Relaxed structures from a DFT study of Al on Si's site at the Frank partial of interstitial type in Si (Fd-3m)

They can include metastable forms and reference structures, such as a clean host or a free molecule. Learned potentials proposed many of the starting structures, and made any amorphous part.

The defect in the dipole's cell (AlSi623, net moment 1 μB), relaxed in r2SCAN:
624
Lattice="20.0514 -20.3168 -0.0005 20.2121 20.3168 -0.0013 0 0 15.3992" pbc="T T T"
Si 25.357 -12.394 0.019
Si 18.648 -9.759 0.018
Si 14.12 -9.158 0.004
Si 20.896 -9.013 0.038
Si 14.137 -6.767 0.042
Si 25.565 6.797 0.038
Si 18.799 9.019 0.037
Si 25.579 9.187 0.001
Si 21.047 9.771 0.016
Si 14.335 12.397 0.021
Si 25.373 -10.051 0.056
Si 27.658 -9.524 0.099
Si 27.653 -7.142 0.113
Si 20.922 -6.663 0.075
Si 29.918 -6.564 0.126
Si 23.201 -5.978 0.094
Si 16.372 -5.896 0.066
Si 23.251 -3.606 0.13
Si 16.387 -3.516 0.116
Si 11.8 -2.812 0.12
Si 18.666 -2.737 0.124
Si 21.045 2.75 0.121
Si 27.942 2.928 0.093
Si 23.324 3.532 0.109
Si 16.454 3.603 0.136
Si 23.333 5.914 0.061
Si 16.497 5.979 0.097
Si 9.777 6.559 0.13
Si 18.776 6.668 0.075
Si 12.042 7.139 0.117
Si 12.038 9.52 0.1
Si 14.322 10.054 0.057
Si 29.935 -4.168 0.181
Si 25.535 -2.898 0.152
Si 25.562 -0.493 0.215
Si 18.719 -0.365 0.187
Si 20.999 0.377 0.183
Si 14.167 2.893 0.165
Si 9.757 4.163 0.175
Si 14.176 0.472 0.277
Si 11.915 -0.295 0.425
Al 27.917 0.39 0.463
Si 8.296 -1.337 1.473
Si 31.37 1.362 1.506
Si 6.008 -1.135 1.599
Si 33.66 1.151 1.618
Si 35.828 -1.948 1.744
Si 33.715 -1.112 1.677
Si 5.949 1.127 1.657
Si 3.839 1.957 1.742
Si 37.802 1.981 1.738
Si 22.08 18.35 1.735
Si 19.738 -19.146 1.754
Si 17.558 -15.994 1.839
Si 6.384 -4.764 1.841
Si 8.503 -3.632 1.84
Si 31.188 3.668 1.836
Si 33.308 4.79 1.844
Si 22.128 16.009 1.836
Si 19.932 19.159 1.754
Si 24.116 -16.061 1.871
Si 19.753 -15.203 1.857
Si 26.442 -13.252 1.944
Si 13.082 -13.2 1.87
Si 19.753 -12.872 1.899
Si 15.265 -12.228 1.89
Si 21.988 -12.145 1.92
Si 15.274 -9.87 1.926
Si 10.81 -9.567 1.893
Si 17.503 -9.016 1.946
Si 10.856 -7.19 1.889
Si 33.33 -4.737 1.906
Si 35.624 -4.249 1.873
Si 6.361 4.739 1.898
Si 28.84 7.227 1.889
Si 22.196 9.032 1.944
Si 28.886 9.603 1.893
Si 24.422 9.894 1.923
Si 17.705 12.153 1.919
Si 24.43 12.251 1.886
Si 19.938 12.884 1.897
Si 26.613 13.227 1.866
Si 13.251 13.254 1.947
Si 19.934 15.215 1.856
Si 28.74 -10.443 2.028
Si 22.011 -9.81 1.96
Si 24.286 -9.184 1.983
Si 31.001 -7.499 2.038
Si 24.31 -6.821 2.017
Si 17.522 -6.654 1.987
Si 26.591 -6.202 2.042
Si 12.979 -6.029 1.971
Si 19.785 -5.88 2.004
Si 12.969 -3.593 2.034
Si 19.822 -3.515 2.044
Si 15.231 -2.736 2.047
Si 24.494 2.75 2.031
Si 19.889 3.529 2.042
Si 26.746 3.643 2.017
Si 19.919 5.893 2.002
Si 26.716 6.069 1.976
Si 13.109 6.205 2.045
Si 22.181 6.67 1.982
Si 15.389 6.825 2.019
Si 8.694 7.495 2.039
Si 15.41 9.188 1.984
Si 17.685 9.817 1.959
Si 10.956 10.439 2.028
Si 26.632 -3.796 2.073
Si 22.113 -2.786 2.057
Si 22.156 -0.408 2.107
Si 24.44 0.346 2.13
Si 17.576 0.422 2.118
Si 17.6 2.798 2.063
Si 10.792 3.155 2.135
Si 13.071 3.798 2.08
Si 28.917 -3.17 2.16
Si 15.308 -0.341 2.174
Si 10.875 0.718 2.426
Si 28.88 -0.754 2.475
Si 8.822 -0.067 3.336
Si 30.889 0.071 3.381
Si 5.029 -1.925 3.546
Si 32.557 -1.588 3.618
Si 7.148 1.597 3.578
Si 34.647 1.942 3.562
Si 20.752 -18.342 3.684
Si 2.874 -1.157 3.65
Si 36.831 -1.143 3.669
Si 2.838 1.156 3.666
Si 36.801 1.171 3.654
Si 18.919 18.354 3.683
Si 20.829 -16 3.777
Si 23.046 -15.263 3.798
Si 16.466 -15.227 3.771
Si 16.431 -12.904 3.811
Si 23.078 -12.95 3.841
Si 18.644 -12.098 3.828
Si 11.956 -10.228 3.818
Si 9.707 -6.536 3.804
Si 5.18 -4.213 3.756
Si 9.727 -4.146 3.788
Si 32.25 -3.876 3.828
Si 7.444 3.881 3.82
Si 29.966 4.173 3.786
Si 34.51 4.233 3.759
Si 29.988 6.564 3.802
Si 32.123 7.725 3.798
Si 27.739 10.258 3.818
Si 21.05 12.112 3.826
Si 27.783 12.621 3.796
Si 23.261 12.923 3.808
Si 16.614 12.956 3.842
Si 23.224 15.244 3.767
Si 16.643 15.27 3.801
Si 18.858 16.012 3.777
Si 25.357 -12.394 3.869
Si 25.373 -10.051 3.906
Si 18.65 -9.757 3.868
Si 27.658 -9.522 3.949
Si 14.117 -9.162 3.854
Si 20.899 -9.009 3.887
Si 14.136 -6.77 3.892
Si 20.925 -6.658 3.926
Si 23.205 -5.97 3.944
Si 16.371 -5.897 3.915
Si 23.328 3.528 3.95
Si 23.332 5.912 3.909
Si 16.497 5.979 3.946
Si 18.776 6.668 3.924
Si 25.56 6.804 3.893
Si 18.799 9.019 3.887
Si 25.577 9.193 3.855
Si 12.039 9.521 3.95
Si 21.046 9.771 3.865
Si 14.322 10.053 3.908
Si 14.336 12.396 3.872
Si 27.657 -7.14 3.964
Si 29.925 -6.573 3.985
Si 29.942 -4.185 4.035
Si 23.252 -3.594 3.981
Si 16.387 -3.517 3.965
Si 25.539 -2.885 4.005
Si 11.8 -2.811 3.969
Si 18.666 -2.738 3.972
Si 18.721 -0.366 4.032
Si 21.002 0.377 4.024
Si 21.047 2.75 3.968
Si 27.901 2.827 3.955
Si 14.167 2.893 4.014
Si 16.454 3.603 3.985
Si 9.757 4.163 4.025
Si 9.777 6.559 3.979
Si 12.041 7.139 3.966
Si 25.543 -0.463 4.104
Si 14.176 0.472 4.125
Si 11.914 -0.295 4.274
Si 27.81 0.293 4.283
Si 8.293 -1.337 5.323
Si 31.406 1.357 5.345
Si 6.005 -1.134 5.45
Si 33.752 -1.112 5.542
Si 5.946 1.127 5.508
Si 33.689 1.15 5.474
Si 19.741 -19.146 5.606
Si 35.855 -1.95 5.606
Si 3.834 1.956 5.594
Si 37.807 1.981 5.59
Si 22.079 18.352 5.585
Si 19.93 19.16 5.605
Si 24.115 -16.062 5.721
Si 17.56 -15.994 5.69
Si 19.754 -15.203 5.707
Si 13.082 -13.204 5.719
Si 19.754 -12.872 5.748
Si 15.265 -12.229 5.739
Si 10.809 -9.571 5.741
Si 10.856 -7.192 5.737
Si 6.383 -4.763 5.691
Si 35.627 -4.249 5.724
Si 8.502 -3.632 5.69
Si 31.191 3.655 5.687
Si 6.36 4.739 5.748
Si 33.308 4.787 5.693
Si 28.839 7.217 5.735
Si 28.886 9.597 5.739
Si 24.428 12.253 5.738
Si 19.938 12.884 5.747
Si 26.611 13.229 5.716
Si 19.935 15.215 5.706
Si 22.127 16.011 5.686
Si 26.441 -13.253 5.793
Si 21.988 -12.144 5.769
Si 15.274 -9.872 5.776
Si 22.011 -9.809 5.809
Si 24.287 -9.182 5.832
Si 17.502 -9.017 5.796
Si 17.521 -6.655 5.836
Si 12.979 -6.03 5.82
Si 33.333 -4.736 5.752
Si 26.719 6.051 5.815
Si 22.18 6.668 5.831
Si 22.195 9.032 5.793
Si 15.411 9.187 5.834
Si 17.685 9.817 5.809
Si 24.42 9.897 5.775
Si 17.705 12.153 5.769
Si 13.254 13.255 5.797
Si 28.741 -10.443 5.877
Si 31.004 -7.505 5.892
Si 24.31 -6.819 5.866
Si 26.591 -6.201 5.89
Si 19.783 -5.881 5.853
Si 26.628 -3.793 5.923
Si 12.969 -3.594 5.884
Si 19.817 -3.517 5.893
Si 22.106 -2.787 5.908
Si 15.23 -2.736 5.896
Si 24.474 2.749 5.887
Si 17.6 2.798 5.911
Si 19.889 3.528 5.889
Si 26.733 3.61 5.872
Si 13.072 3.797 5.929
Si 19.918 5.892 5.852
Si 13.109 6.204 5.894
Si 15.389 6.824 5.868
Si 8.694 7.494 5.889
Si 10.957 10.435 5.881
Si 28.906 -3.15 5.983
Si 22.134 -0.41 5.96
Si 15.308 -0.341 6.021
Si 17.576 0.421 5.965
Si 24.402 0.352 6
Si 10.792 3.155 5.984
Si 28.817 -0.707 6.287
Si 10.876 0.717 6.274
Si 8.823 -0.067 7.184
Si 30.863 0.081 7.199
Si 5.025 -1.923 7.398
Si 32.534 -1.585 7.449
Si 7.149 1.597 7.426
Si 34.658 1.944 7.419
Si 20.746 -18.343 7.54
Si 2.868 -1.157 7.504
Si 36.843 -1.142 7.531
Si 2.833 1.155 7.52
Si 36.808 1.171 7.51
Si 18.928 18.354 7.541
Si 20.829 -16.001 7.628
Si 23.046 -15.263 7.648
Si 16.466 -15.226 7.621
Si 5.178 -4.212 7.607
Si 9.727 -4.147 7.637
Si 29.966 4.17 7.634
Si 34.511 4.235 7.61
Si 29.987 6.561 7.65
Si 32.122 7.723 7.646
Si 27.784 12.618 7.644
Si 23.222 15.247 7.617
Si 18.86 16.011 7.628
Si 16.431 -12.904 7.66
Si 23.077 -12.95 7.691
Si 25.357 -12.394 7.719
Si 18.644 -12.098 7.677
Si 11.955 -10.23 7.667
Si 18.65 -9.757 7.717
Si 14.116 -9.163 7.703
Si 20.898 -9.009 7.737
Si 14.135 -6.771 7.741
Si 9.707 -6.537 7.652
Si 32.249 -3.874 7.672
Si 7.444 3.881 7.669
Si 25.563 6.791 7.736
Si 18.798 9.019 7.737
Si 25.579 9.184 7.7
Si 21.046 9.771 7.715
Si 27.739 10.254 7.665
Si 21.049 12.112 7.676
Si 14.338 12.396 7.722
Si 23.259 12.927 7.657
Si 16.616 12.956 7.693
Si 16.645 15.269 7.651
Si 25.373 -10.05 7.755
Si 27.658 -9.523 7.798
Si 27.655 -7.14 7.812
Si 20.924 -6.658 7.775
Si 29.919 -6.562 7.826
Si 23.203 -5.971 7.794
Si 16.37 -5.898 7.765
Si 23.246 -3.595 7.831
Si 16.385 -3.518 7.814
Si 11.8 -2.812 7.819
Si 18.663 -2.738 7.822
Si 21.04 2.75 7.82
Si 27.894 2.83 7.812
Si 23.318 3.531 7.806
Si 16.455 3.602 7.834
Si 23.33 5.913 7.76
Si 16.496 5.978 7.796
Si 9.777 6.558 7.829
Si 18.775 6.668 7.774
Si 12.043 7.135 7.816
Si 12.041 9.515 7.799
Si 14.323 10.052 7.757
Si 29.937 -4.163 7.871
Si 25.532 -2.886 7.856
Si 18.713 -0.366 7.883
Si 20.989 0.377 7.877
Si 14.168 2.893 7.864
Si 9.757 4.162 7.875
Si 25.518 -0.462 7.96
Si 14.176 0.472 7.974
Si 11.915 -0.296 8.123
Si 27.774 0.309 8.122
Si 8.295 -1.337 9.171
Si 31.384 1.358 9.181
Si 6.007 -1.134 9.299
Si 33.669 1.151 9.316
Si 33.726 -1.111 9.382
Si 5.949 1.127 9.357
Si 3.838 1.956 9.443
Si 22.077 18.351 9.442
Si 19.732 -19.146 9.464
Si 17.558 -15.995 9.541
Si 6.384 -4.763 9.54
Si 8.503 -3.632 9.539
Si 35.835 -1.947 9.453
Si 37.795 1.98 9.453
Si 31.188 3.656 9.536
Si 33.306 4.787 9.542
Si 22.127 16.01 9.538
Si 19.928 19.159 9.466
Si 24.116 -16.062 9.57
Si 19.753 -15.204 9.557
Si 26.441 -13.254 9.643
Si 13.081 -13.203 9.568
Si 19.753 -12.872 9.598
Si 15.264 -12.229 9.588
Si 21.988 -12.145 9.619
Si 15.273 -9.872 9.625
Si 10.809 -9.571 9.59
Si 17.502 -9.017 9.645
Si 10.856 -7.192 9.587
Si 33.332 -4.735 9.598
Si 35.625 -4.248 9.572
Si 6.36 4.738 9.598
Si 28.839 7.217 9.584
Si 22.194 9.032 9.642
Si 28.886 9.597 9.588
Si 24.419 9.898 9.618
Si 17.705 12.153 9.621
Si 24.428 12.253 9.583
Si 19.938 12.884 9.598
Si 26.612 13.229 9.564
Si 13.253 13.255 9.645
Si 19.934 15.215 9.557
Si 28.74 -10.445 9.726
Si 22.01 -9.81 9.659
Si 24.286 -9.184 9.682
Si 31.004 -7.507 9.73
Si 24.308 -6.821 9.715
Si 17.52 -6.656 9.686
Si 26.589 -6.205 9.739
Si 12.978 -6.03 9.669
Si 19.782 -5.882 9.703
Si 12.969 -3.594 9.734
Si 19.815 -3.518 9.744
Si 15.23 -2.736 9.747
Si 24.469 2.75 9.74
Si 19.887 3.529 9.743
Si 26.728 3.613 9.727
Si 19.917 5.893 9.702
Si 26.717 6.053 9.666
Si 13.109 6.203 9.745
Si 22.178 6.669 9.682
Si 15.389 6.824 9.719
Si 8.694 7.493 9.738
Si 15.411 9.187 9.684
Si 17.685 9.817 9.66
Si 10.957 10.433 9.724
Si 26.623 -3.797 9.771
Si 28.902 -3.155 9.828
Si 22.103 -2.788 9.759
Si 22.122 -0.411 9.811
Si 17.572 0.421 9.816
Si 17.599 2.798 9.763
Si 10.792 3.155 9.834
Si 13.072 3.797 9.78
Si 15.305 -0.341 9.872
Si 24.386 0.353 9.854
Si 28.811 -0.71 10.106
Si 10.877 0.717 10.124
Si 8.824 -0.068 11.034
Si 30.844 0.089 11.04
Si 5.032 -1.925 11.247
Si 32.513 -1.583 11.297
Si 7.151 1.597 11.276
Si 34.613 1.938 11.28
Si 20.753 -18.342 11.388
Si 2.877 -1.157 11.353
Si 36.815 -1.144 11.386
Si 2.84 1.155 11.368
Si 36.775 1.17 11.367
Si 18.907 18.355 11.395
Si 20.829 -16.001 11.478
Si 23.046 -15.264 11.498
Si 16.464 -15.228 11.47
Si 23.077 -12.95 11.541
Si 16.429 -12.906 11.51
Si 18.642 -12.099 11.527
Si 11.955 -10.227 11.516
Si 9.707 -6.536 11.501
Si 5.18 -4.214 11.457
Si 9.727 -4.146 11.487
Si 32.249 -3.877 11.518
Si 7.444 3.881 11.519
Si 29.966 4.174 11.483
Si 34.507 4.233 11.459
Si 29.988 6.566 11.5
Si 32.123 7.725 11.495
Si 25.576 9.194 11.544
Si 27.739 10.258 11.512
Si 21.05 12.112 11.526
Si 27.783 12.621 11.492
Si 23.262 12.923 11.507
Si 16.613 12.957 11.543
Si 23.224 15.244 11.467
Si 16.642 15.272 11.501
Si 18.856 16.012 11.478
Si 25.356 -12.396 11.568
Si 25.372 -10.053 11.604
Si 18.649 -9.759 11.567
Si 27.656 -9.528 11.647
Si 14.117 -9.162 11.553
Si 20.897 -9.011 11.587
Si 14.135 -6.771 11.591
Si 20.923 -6.66 11.625
Si 23.202 -5.973 11.644
Si 16.37 -5.898 11.615
Si 23.329 5.915 11.61
Si 16.497 5.978 11.647
Si 18.776 6.668 11.625
Si 25.557 6.807 11.58
Si 18.799 9.019 11.587
Si 12.039 9.52 11.649
Si 21.047 9.771 11.565
Si 14.322 10.053 11.607
Si 14.335 12.396 11.571
Si 27.653 -7.148 11.659
Si 29.921 -6.582 11.665
Si 29.942 -4.195 11.7
Si 23.245 -3.598 11.682
Si 16.384 -3.518 11.665
Si 25.532 -2.891 11.705
Si 11.8 -2.811 11.669
Si 18.663 -2.738 11.673
Si 18.711 -0.366 11.734
Si 20.985 0.378 11.73
Si 21.041 2.751 11.671
Si 27.891 2.841 11.668
Si 14.167 2.893 11.714
Si 23.321 3.532 11.663
Si 16.454 3.603 11.686
Si 9.757 4.162 11.725
Si 9.777 6.559 11.679
Si 12.042 7.139 11.666
Si 25.505 -0.468 11.804
Si 14.177 0.472 11.826
Si 27.76 0.308 11.943
Si 11.915 -0.295 11.974
Si 8.297 -1.337 13.022
Si 31.315 1.351 13.048
Si 6.01 -1.135 13.149
Si 33.683 -1.111 13.244
Si 5.951 1.126 13.207
Si 33.618 1.15 13.186
Si 19.736 -19.147 13.306
Si 35.804 -1.943 13.312
Si 3.84 1.957 13.292
Si 37.8 1.98 13.291
Si 22.081 18.35 13.286
Si 19.933 19.159 13.307
Si 24.116 -16.061 13.42
Si 17.558 -15.995 13.39
Si 19.753 -15.203 13.407
Si 13.08 -13.201 13.418
Si 19.752 -12.872 13.448
Si 15.264 -12.229 13.438
Si 10.809 -9.567 13.44
Si 10.856 -7.189 13.436
Si 6.385 -4.764 13.39
Si 33.328 -4.737 13.447
Si 35.62 -4.247 13.422
Si 8.503 -3.633 13.389
Si 31.184 3.666 13.39
Si 6.361 4.739 13.448
Si 33.306 4.789 13.39
Si 28.839 7.228 13.432
Si 28.886 9.603 13.436
Si 24.43 12.251 13.436
Si 19.938 12.883 13.447
Si 26.613 13.227 13.415
Si 19.934 15.215 13.406
Si 22.128 16.009 13.386
Si 26.441 -13.253 13.493
Si 21.987 -12.145 13.469
Si 15.274 -9.871 13.475
Si 22.009 -9.81 13.509
Si 24.286 -9.186 13.531
Si 17.502 -9.017 13.495
Si 17.52 -6.655 13.536
Si 12.979 -6.029 13.519
Si 26.712 6.073 13.502
Si 22.18 6.67 13.533
Si 22.195 9.032 13.493
Si 15.41 9.188 13.534
Si 17.685 9.817 13.509
Si 24.422 9.894 13.472
Si 17.705 12.153 13.469
Si 13.249 13.254 13.495
Si 28.74 -10.444 13.577
Si 30.999 -7.501 13.586
Si 24.307 -6.823 13.565
Si 26.59 -6.211 13.586
Si 19.783 -5.882 13.553
Si 26.627 -3.805 13.619
Si 12.969 -3.593 13.584
Si 19.818 -3.518 13.594
Si 22.107 -2.788 13.611
Si 15.23 -2.736 13.597
Si 17.599 2.798 13.613
Si 24.483 2.751 13.593
Si 19.888 3.529 13.593
Si 26.734 3.651 13.578
Si 13.072 3.798 13.63
Si 19.918 5.893 13.553
Si 13.109 6.205 13.594
Si 15.389 6.825 13.568
Si 8.694 7.494 13.589
Si 10.955 10.438 13.578
Si 28.925 -3.198 13.654
Si 22.128 -0.41 13.657
Si 15.307 -0.34 13.724
Si 24.395 0.348 13.713
Si 17.575 0.422 13.669
Si 10.792 3.155 13.684
Si 28.8 -0.8 13.85
Si 10.877 0.718 13.975
Si 8.825 -0.068 14.885
Si 30.778 0.081 14.929
Si 5.031 -1.925 15.096
Si 7.151 1.597 15.126
Si 34.633 1.944 15.112
Si 20.752 -18.342 15.234
Si 32.478 -1.59 15.168
Si 2.875 -1.158 15.2
Si 36.83 -1.143 15.222
Si 2.839 1.155 15.216
Si 36.79 1.171 15.204
Si 18.918 18.354 15.234
Si 20.829 -16 15.327
Si 23.046 -15.263 15.348
Si 16.464 -15.227 15.32
Si 5.18 -4.214 15.306
Si 9.727 -4.147 15.337
Si 29.979 4.231 15.334
Si 34.506 4.236 15.308
Si 32.131 7.74 15.346
Si 27.784 12.619 15.344
Si 23.224 15.244 15.316
Si 16.641 15.271 15.349
Si 18.856 16.011 15.326
Si 16.429 -12.905 15.36
Si 23.077 -12.949 15.391
Si 18.642 -12.099 15.377
Si 11.959 -10.217 15.367
Si 9.708 -6.537 15.352
Si 32.248 -3.887 15.375
Si 7.444 3.881 15.369
Si 30 6.599 15.351
Si 27.74 10.255 15.365
Si 21.05 12.112 15.375
Si 23.262 12.923 15.357
Si 16.614 12.957 15.391
